Relaxed surfaces of Mo15TiFeS31 (P1)

Miller indices refer to the conventional cell with roughly a = 12.8 Å, b = 12.8 Å, c = 6.6 Å, alpha = 104.0°, beta = 90.0°, gamma = 120.0°. A slab's termination, or an adsorbate's site, needn't be the most stable one. Unless it was free, the lattice is the bulk crystal's, which may come from another functional.

A (001) slab (2 Fe, 30 Mo, 62 S and 2 Ti atoms, net moment 6 μB), relaxed in RPBE with the first 32 atoms held:
96
Lattice="12.7497 0 0 6.348 11.0552 0 0 0 24.4845" pbc="T T F"
S 1.591 0.908 10.745
S 11.121 6.457 10.734
S 9.546 9.214 10.739
S 4.802 0.898 10.759
S 11.178 0.907 10.816
S 7.942 0.951 10.835
S 3.169 3.677 10.775
S 6.327 3.68 10.837
S 9.539 3.717 10.787
S 12.743 3.692 10.757
S 4.754 6.441 10.797
S 14.312 6.443 10.776
S 7.953 6.458 10.765
S 6.36 9.204 10.773
S 12.709 9.243 10.757
S 15.906 9.163 10.849
Fe 6.994 2.075 13.636
S 3.339 1.84 13.934
S 12.819 1.822 13.936
S 8 4.51 13.929
S 14.432 4.59 13.947
S 6.411 7.346 13.933
S 9.629 7.341 13.924
S 12.832 7.367 13.949
S 8.03 10.117 13.912
S 17.572 10.097 13.939
S 11.276 10.166 13.935
S 9.552 1.811 13.954
S 4.864 4.562 13.98
S 11.226 4.581 13.952
S 16.006 7.351 13.959
S 14.384 10.152 13.998
Fe 8.531 1.226 7.456
S 1.573 0.919 7.626
S 4.844 0.938 7.625
S 11.042 0.905 7.63
S 9.493 3.601 7.603
S 3.183 3.686 7.64
S 12.73 3.679 7.641
S 4.758 6.448 7.649
S 7.914 6.445 7.622
S 11.132 6.441 7.614
S 14.333 6.463 7.643
S 6.326 9.193 7.63
S 9.533 9.214 7.603
S 12.78 9.265 7.624
S 6.363 3.66 7.672
S 15.886 9.245 7.692
Mo 6.435 0.038 9.2
Ti 11.114 2.746 9.221
Mo 1.591 2.762 9.197
Mo 4.775 2.756 9.216
Mo 6.345 5.526 9.228
Mo 9.512 5.533 9.178
Mo 12.735 5.535 9.192
Mo 15.92 5.527 9.215
Mo 7.938 8.288 9.185
Mo 11.137 8.303 9.168
Mo 14.316 8.302 9.227
Mo 17.499 8.281 9.23
Mo 6.331 11.025 9.197
Mo 9.544 11.054 9.175
Mo 7.925 2.8 9.299
Mo 15.918 11.012 9.347
Mo 1.692 0.903 15.477
Mo 4.933 0.939 15.506
Mo 11.233 0.87 15.5
Ti 9.61 3.65 15.533
Mo 3.275 3.659 15.523
Mo 12.84 3.67 15.497
Mo 4.842 6.428 15.529
Mo 8.009 6.435 15.483
Mo 11.237 6.438 15.493
Mo 14.417 6.43 15.52
Mo 6.437 9.192 15.488
Mo 9.635 9.203 15.473
Mo 12.814 9.206 15.532
Mo 15.996 9.185 15.535
Mo 8.058 0.867 15.629
Mo 6.424 3.68 15.593
S 9.618 7.36 17.041
S 8.042 10.118 17.043
S 3.295 1.799 17.065
S 6.462 1.834 17.13
S 9.674 1.801 17.121
S 12.84 1.809 17.051
S 4.822 4.603 17.137
S 8.028 4.621 17.099
S 11.247 4.598 17.062
S 14.418 4.58 17.082
S 12.81 7.348 17.082
S 16.002 7.344 17.103
S 6.448 7.362 17.069
S 11.205 10.146 17.067
S 17.609 10.105 17.078
S 14.404 10.064 17.156

A (001) slab (2 Fe, 30 Mo, 62 S and 2 Ti atoms, net moment 6.6 μB), relaxed in RPBE with the first 49 atoms held:
96
Lattice="12.7497 0 0 6.348 11.0552 0 0 0 24.4845" pbc="T T F"
Fe 8.531 1.226 6.206
S 1.573 0.919 6.376
S 4.844 0.938 6.375
S 11.042 0.905 6.38
S 9.493 3.601 6.353
S 3.183 3.686 6.39
S 6.363 3.66 6.422
S 12.73 3.679 6.391
S 4.758 6.448 6.399
S 7.914 6.445 6.372
S 11.132 6.441 6.364
S 14.333 6.463 6.393
S 6.326 9.193 6.38
S 9.533 9.214 6.353
S 15.886 9.245 6.442
S 12.78 9.265 6.374
Mo 6.435 0.038 7.95
Mo 1.591 2.762 7.947
Mo 9.512 5.533 7.928
Mo 12.735 5.535 7.942
Mo 7.938 8.288 7.935
Mo 11.137 8.303 7.918
Mo 6.331 11.025 7.947
Mo 9.544 11.054 7.925
Ti 11.114 2.746 7.971
Mo 4.775 2.756 7.966
Mo 7.925 2.8 8.049
Mo 6.345 5.526 7.978
Mo 15.92 5.527 7.965
Mo 14.316 8.302 7.977
Mo 17.499 8.281 7.98
Mo 15.918 11.012 8.097
S 1.591 0.908 9.495
S 4.802 0.898 9.509
S 3.169 3.677 9.525
S 9.539 3.717 9.537
S 12.743 3.692 9.507
S 4.754 6.441 9.547
S 14.312 6.443 9.526
S 7.953 6.458 9.515
S 11.121 6.457 9.484
S 6.36 9.204 9.523
S 9.546 9.214 9.489
S 12.709 9.243 9.507
S 11.178 0.907 9.566
S 7.942 0.951 9.585
S 6.327 3.68 9.587
S 15.906 9.163 9.599
Fe 6.994 2.075 12.386
S 9.336 1.634 13.065
S 12.585 1.649 13.133
S 3.073 1.654 13.133
S 7.756 4.348 13.063
S 4.593 4.381 13.136
S 6.168 7.175 13.119
S 9.39 7.165 13.131
S 15.745 7.162 13.148
S 7.784 9.934 13.122
S 14.128 9.933 13.134
S 17.337 9.905 13.12
S 11.006 9.972 13.133
S 10.999 4.414 13.154
S 14.184 4.408 13.163
S 12.579 7.179 13.162
Mo 1.438 0.719 14.685
Mo 4.66 0.745 14.689
Mo 7.779 0.702 14.69
Mo 10.986 0.686 14.667
Mo 3.035 3.471 14.717
Mo 6.174 3.47 14.689
Ti 9.368 3.469 14.683
Mo 12.593 3.483 14.711
Mo 4.597 6.243 14.705
Mo 7.759 6.256 14.664
Mo 10.984 6.26 14.71
Mo 14.17 6.25 14.73
Mo 6.186 9.008 14.686
Mo 9.381 9.018 14.684
Mo 12.564 9.034 14.716
Mo 15.746 9.008 14.705
S 9.381 1.611 16.23
S 6.227 1.651 16.237
S 7.761 4.405 16.228
S 9.355 7.167 16.25
S 3.05 1.611 16.267
S 12.571 1.618 16.251
S 4.62 4.399 16.288
S 10.978 4.402 16.261
S 14.182 4.394 16.29
S 6.199 7.169 16.257
S 12.566 7.184 16.288
S 15.766 7.174 16.289
S 7.785 9.933 16.253
S 14.158 9.945 16.288
S 17.347 9.933 16.259
S 10.957 9.972 16.266

A (001) slab with H added as an adsorbate (2 Fe, 1 H, 30 Mo, 62 S and 2 Ti atoms, net moment 6.1 μB), relaxed in RPBE with the first 64 atoms held:
97
Lattice="6.348 11.0552 0 -12.7497 0 0 0 0 24.4845" pbc="T T F"
S -6.288 1.834 6.104
S -3.076 1.801 6.114
S -7.928 4.603 6.098
S -4.722 4.621 6.135
S 3.253 7.344 6.132
S 1.654 10.064 6.078
S -9.455 1.799 6.17
S 0.091 1.809 6.184
S -1.503 4.598 6.172
S 1.668 4.58 6.153
S 0.061 7.348 6.152
S -6.301 7.362 6.166
S -3.131 7.36 6.194
S -4.707 10.118 6.192
S -1.544 10.146 6.168
S 4.859 10.105 6.157
Mo -4.691 0.867 7.606
Mo -6.325 3.68 7.641
Mo -7.816 0.939 7.729
Mo -1.517 0.87 7.734
Ti -3.14 3.65 7.701
Mo -9.475 3.659 7.712
Mo 0.091 3.67 7.737
Mo -7.908 6.428 7.706
Mo -1.513 6.438 7.741
Mo 1.667 6.43 7.714
Mo -6.313 9.192 7.746
Mo 0.064 9.206 7.703
Mo 3.246 9.185 7.699
Mo -11.058 0.903 7.757
Mo -4.74 6.435 7.752
Mo -3.115 9.203 7.762
S 1.634 10.152 9.236
S -9.41 1.84 9.301
S -3.197 1.811 9.28
S 0.069 1.822 9.299
S -4.75 4.51 9.305
S -7.886 4.562 9.254
S -1.524 4.581 9.282
S 1.683 4.59 9.288
S -6.338 7.346 9.302
S -3.121 7.341 9.311
S 0.083 7.367 9.286
S 3.256 7.351 9.275
S -4.72 10.117 9.323
S 4.823 10.097 9.295
S -1.474 10.166 9.3
Fe -5.756 2.075 9.599
S -1.571 0.907 12.419
S -4.808 0.951 12.4
S -6.423 3.68 12.398
S -3.211 3.717 12.448
S -7.996 6.441 12.437
S 3.156 9.163 12.386
S -11.158 0.908 12.49
S -7.947 0.898 12.476
S -9.581 3.677 12.459
S -0.007 3.692 12.478
S 1.563 6.443 12.458
S -4.797 6.458 12.469
S -1.628 6.457 12.5
S -6.39 9.204 12.462
S -3.204 9.214 12.496
S -0.041 9.243 12.477
Mo -4.817 2.829 13.933
Mo 3.198 11.005 13.884
Mo -11.16 2.757 14.044
Mo -7.974 2.754 14.025
Ti -1.625 2.754 14.038
Mo -6.405 5.527 14.01
Mo -0.02 5.537 14.049
Mo 3.17 5.527 14.023
Mo 1.566 8.304 14.015
Mo 4.75 8.281 14.009
Mo -6.411 11.027 14.043
Mo -6.331 0.032 14.061
Mo -3.232 5.537 14.062
Mo -4.813 8.287 14.052
Mo -1.615 8.302 14.067
Mo -3.21 11.052 14.059
S 3.148 9.24 15.546
H -5.395 0.608 15.629
S -11.171 0.919 15.612
S -7.955 0.935 15.614
S -1.661 0.898 15.639
S -9.568 3.686 15.599
S -6.387 3.673 15.566
S -0.019 3.679 15.613
S -7.993 6.448 15.588
S -4.835 6.449 15.614
S -1.615 6.445 15.623
S 1.582 6.461 15.597
S -6.419 9.191 15.607
S -3.22 9.213 15.634
S 0.003 9.228 15.613
S -3.243 3.64 15.668
Fe -3.957 1.384 15.784

A (001) slab with H added as an adsorbate (2 Fe, 1 H, 30 Mo, 62 S and 2 Ti atoms, net moment 6.1 μB), relaxed in RPBE with the first 49 atoms held:
97
Lattice="6.348 11.0552 0 -12.7497 0 0 0 0 24.4845" pbc="T T F"
Fe -4.218 1.226 6.206
S -11.176 0.919 6.376
S -7.906 0.938 6.375
S -1.708 0.905 6.38
S -3.257 3.601 6.353
S -9.566 3.686 6.39
S -6.387 3.66 6.422
S -0.019 3.679 6.391
S -7.992 6.448 6.399
S -4.836 6.445 6.372
S -1.617 6.441 6.364
S 1.583 6.463 6.393
S -6.424 9.193 6.38
S -3.217 9.214 6.353
S 3.136 9.245 6.442
S 0.03 9.265 6.374
Mo -6.315 0.038 7.95
Mo -11.159 2.762 7.947
Mo -3.238 5.533 7.928
Mo -0.014 5.535 7.942
Mo -4.811 8.288 7.935
Mo -1.612 8.303 7.918
Mo 6.331 11.025 7.947
Mo -3.206 11.054 7.925
Ti -1.636 2.746 7.971
Mo -7.975 2.756 7.966
Mo -4.825 2.8 8.049
Mo -6.405 5.526 7.978
Mo 3.17 5.527 7.965
Mo 1.567 8.302 7.977
Mo 4.75 8.281 7.98
Mo 3.168 11.012 8.097
S -11.158 0.908 9.495
S -7.947 0.898 9.509
S -9.581 3.677 9.525
S -3.211 3.717 9.537
S -0.007 3.692 9.507
S -7.996 6.441 9.547
S 1.563 6.443 9.526
S -4.797 6.458 9.515
S -1.628 6.457 9.484
S -6.39 9.204 9.523
S -3.204 9.214 9.489
S -0.041 9.243 9.507
S -1.571 0.907 9.566
S -4.808 0.951 9.585
S -6.423 3.68 9.587
S 3.156 9.163 9.599
Fe -5.756 2.075 12.386
S -3.577 1.521 13.194
S -5.163 4.248 13.19
S -6.766 7.06 13.246
S 4.405 9.787 13.247
S -9.882 1.528 13.271
S -0.345 1.533 13.267
S -8.345 4.271 13.264
S -1.936 4.296 13.281
S 1.247 4.289 13.291
S 2.809 7.044 13.275
S -3.542 7.051 13.265
S -0.358 7.061 13.29
S -5.154 9.814 13.256
S -1.946 9.841 13.271
S 1.199 9.81 13.264
H -6.778 1.508 13.742
Mo -11.502 0.598 14.822
Mo -8.299 0.613 14.835
Mo -5.146 0.589 14.816
Mo -1.948 0.57 14.796
Mo -9.902 3.353 14.85
Mo -6.752 3.359 14.815
Ti -3.567 3.352 14.814
Mo -0.343 3.364 14.843
Mo -8.337 6.126 14.831
Mo -5.175 6.138 14.793
Mo -1.953 6.142 14.842
Mo -6.753 8.888 14.819
Mo -3.559 8.899 14.821
Mo -0.372 8.915 14.849
Mo 2.812 8.891 14.831
Mo 1.234 6.132 14.859
S -9.9 1.497 16.408
S -6.708 1.534 16.377
S -3.552 1.493 16.366
S -0.369 1.501 16.385
S -8.31 4.282 16.412
S -5.173 4.29 16.365
S -1.963 4.281 16.397
S 1.244 4.278 16.421
S -6.737 7.047 16.39
S -3.582 7.045 16.383
S -0.369 7.064 16.42
S 2.832 7.057 16.415
S -5.157 9.812 16.392
S -1.982 9.84 16.408
S 1.226 9.833 16.412
S 4.408 9.817 16.391

A (001) slab with OH added as an adsorbate (2 Fe, 1 H, 30 Mo, 1 O, 62 S and 2 Ti atoms, net moment 5.2 μB), relaxed in RPBE with the first 64 atoms held:
98
Lattice="6.348 11.0552 0 -12.7497 0 0 0 0 24.4845" pbc="T T F"
S -6.288 1.834 6.104
S -3.076 1.801 6.114
S -7.928 4.603 6.098
S -4.722 4.621 6.135
S 3.253 7.344 6.132
S 1.654 10.064 6.078
S -9.455 1.799 6.17
S 0.091 1.809 6.184
S -1.503 4.598 6.172
S 1.668 4.58 6.153
S 0.061 7.348 6.152
S -6.301 7.362 6.166
S -3.131 7.36 6.194
S -4.707 10.118 6.192
S -1.544 10.146 6.168
S 4.859 10.105 6.157
Mo -4.691 0.867 7.606
Mo -6.325 3.68 7.641
Mo -7.816 0.939 7.729
Mo -1.517 0.87 7.734
Ti -3.14 3.65 7.701
Mo -9.475 3.659 7.712
Mo 0.091 3.67 7.737
Mo -7.908 6.428 7.706
Mo -1.513 6.438 7.741
Mo 1.667 6.43 7.714
Mo -6.313 9.192 7.746
Mo 0.064 9.206 7.703
Mo 3.246 9.185 7.699
Mo -11.058 0.903 7.757
Mo -4.74 6.435 7.752
Mo -3.115 9.203 7.762
S 1.634 10.152 9.236
S -9.41 1.84 9.301
S -3.197 1.811 9.28
S 0.069 1.822 9.299
S -4.75 4.51 9.305
S -7.886 4.562 9.254
S -1.524 4.581 9.282
S 1.683 4.59 9.288
S -6.338 7.346 9.302
S -3.121 7.341 9.311
S 0.083 7.367 9.286
S 3.256 7.351 9.275
S -4.72 10.117 9.323
S 4.823 10.097 9.295
S -1.474 10.166 9.3
Fe -5.756 2.075 9.599
S -1.571 0.907 12.419
S -4.808 0.951 12.4
S -6.423 3.68 12.398
S -3.211 3.717 12.448
S -7.996 6.441 12.437
S 3.156 9.163 12.386
S -11.158 0.908 12.49
S -7.947 0.898 12.476
S -9.581 3.677 12.459
S -0.007 3.692 12.478
S 1.563 6.443 12.458
S -4.797 6.458 12.469
S -1.628 6.457 12.5
S -6.39 9.204 12.462
S -3.204 9.214 12.496
S -0.041 9.243 12.477
Mo -4.835 2.818 13.95
Mo 3.181 10.995 13.899
Mo -6.314 0.038 14.034
Mo -11.158 2.762 14.039
Mo -7.973 2.759 14.019
Ti -1.622 2.755 14.028
Mo -6.404 5.531 14.002
Mo -0.014 5.536 14.044
Mo 3.17 5.527 14.02
Mo -4.81 8.289 14.048
Mo 1.571 8.302 14.009
Mo 4.754 8.28 14
Mo -6.41 11.024 14.035
Mo -9.555 0 14.058
Mo -3.235 5.54 14.054
Mo -1.611 8.302 14.066
S 3.154 9.228 15.543
S -11.174 0.917 15.61
S -7.914 0.936 15.603
S -1.683 0.897 15.603
S -3.249 3.627 15.63
S -9.565 3.687 15.596
S -6.393 3.683 15.563
S -0.013 3.683 15.601
S -7.991 6.449 15.584
S -4.835 6.447 15.612
S -1.618 6.444 15.621
S 1.585 6.464 15.594
S -6.421 9.192 15.604
S -3.216 9.215 15.63
S 0.024 9.259 15.604
Fe -4.142 1.278 15.803
H -5.711 0.375 17.433
O -4.881 0.878 17.378

A (001) slab (2 Fe, 30 Mo, 62 S and 2 Ti atoms, net moment 6 μB), relaxed in RPBE with the first 64 atoms held:
96
Lattice="6.348 11.0552 0 -12.7497 0 0 0 0 24.4845" pbc="T T F"
S -6.288 1.834 6.104
S -3.076 1.801 6.114
S -7.928 4.603 6.098
S -4.722 4.621 6.135
S 3.253 7.344 6.132
S 1.654 10.064 6.078
S -9.455 1.799 6.17
S 0.091 1.809 6.184
S -1.503 4.598 6.172
S 1.668 4.58 6.153
S 0.061 7.348 6.152
S -6.301 7.362 6.166
S -3.131 7.36 6.194
S -4.707 10.118 6.192
S -1.544 10.146 6.168
S 4.859 10.105 6.157
Mo -4.691 0.867 7.606
Mo -6.325 3.68 7.641
Mo -7.816 0.939 7.729
Mo -1.517 0.87 7.734
Ti -3.14 3.65 7.701
Mo -9.475 3.659 7.712
Mo 0.091 3.67 7.737
Mo -7.908 6.428 7.706
Mo -1.513 6.438 7.741
Mo 1.667 6.43 7.714
Mo -6.313 9.192 7.746
Mo 0.064 9.206 7.703
Mo 3.246 9.185 7.699
Mo -11.058 0.903 7.757
Mo -4.74 6.435 7.752
Mo -3.115 9.203 7.762
S 1.634 10.152 9.236
S -9.41 1.84 9.301
S -3.197 1.811 9.28
S 0.069 1.822 9.299
S -4.75 4.51 9.305
S -7.886 4.562 9.254
S -1.524 4.581 9.282
S 1.683 4.59 9.288
S -6.338 7.346 9.302
S -3.121 7.341 9.311
S 0.083 7.367 9.286
S 3.256 7.351 9.275
S -4.72 10.117 9.323
S 4.823 10.097 9.295
S -1.474 10.166 9.3
Fe -5.756 2.075 9.599
S -1.571 0.907 12.419
S -4.808 0.951 12.4
S -6.423 3.68 12.398
S -3.211 3.717 12.448
S -7.996 6.441 12.437
S 3.156 9.163 12.386
S -11.158 0.908 12.49
S -7.947 0.898 12.476
S -9.581 3.677 12.459
S -0.007 3.692 12.478
S 1.563 6.443 12.458
S -4.797 6.458 12.469
S -1.628 6.457 12.5
S -6.39 9.204 12.462
S -3.204 9.214 12.496
S -0.041 9.243 12.477
Mo -4.825 2.8 13.936
Mo 3.168 11.012 13.887
Mo -6.315 0.038 14.035
Ti -1.637 2.745 14.014
Mo -11.159 2.762 14.038
Mo -7.975 2.756 14.019
Mo -6.405 5.526 14.007
Mo -0.014 5.535 14.043
Mo 3.17 5.527 14.021
Mo -4.811 8.288 14.05
Mo 1.566 8.301 14.009
Mo 4.75 8.281 14.005
Mo 6.331 11.025 14.038
Mo -9.554 -0.001 14.06
Mo -3.238 5.533 14.057
Mo -1.612 8.303 14.067
S 3.136 9.245 15.543
S -11.176 0.919 15.609
S -7.905 0.938 15.611
S -1.707 0.903 15.605
S -3.258 3.601 15.631
S -9.566 3.686 15.595
S -6.387 3.66 15.563
S -0.019 3.679 15.594
S -7.992 6.448 15.586
S -4.836 6.445 15.612
S -1.617 6.441 15.621
S 1.583 6.463 15.593
S -6.423 9.193 15.605
S -3.216 9.215 15.632
S 0.031 9.266 15.611
Fe -4.219 1.225 15.778
